Relaxed crystal structures

AgAlSeS (I212121), relaxed in r2SCAN:
{"group": "I2_12_12_1", "cell": {"a": 5.961, "b": 5.763, "c": 10.63}, "sites": [["Ag", "4c", 0, 0.25, 0.1432], ["Al", "4c", 0, 0.25, 0.6287], ["Se", "4b", 0.25, 0.5301, 0], ["S", "4a", 0.3015, 0, 0.25]]}

AgAlSeS (Cc), relaxed in r2SCAN:
{"group": "Cc", "cell": {"a": 8.29, "b": 8.305, "c": 6.676, "beta": 127.37}, "sites": [["Ag", "4a", 0.883, 0.1417, 0], ["Al", "4a", 0.3671, 0.1202, -0.0012], ["S", "4a", 0.2657, 0.0986, 0.2454], ["Se", "4a", 0.2287, 0.6398, 0.2532]]}
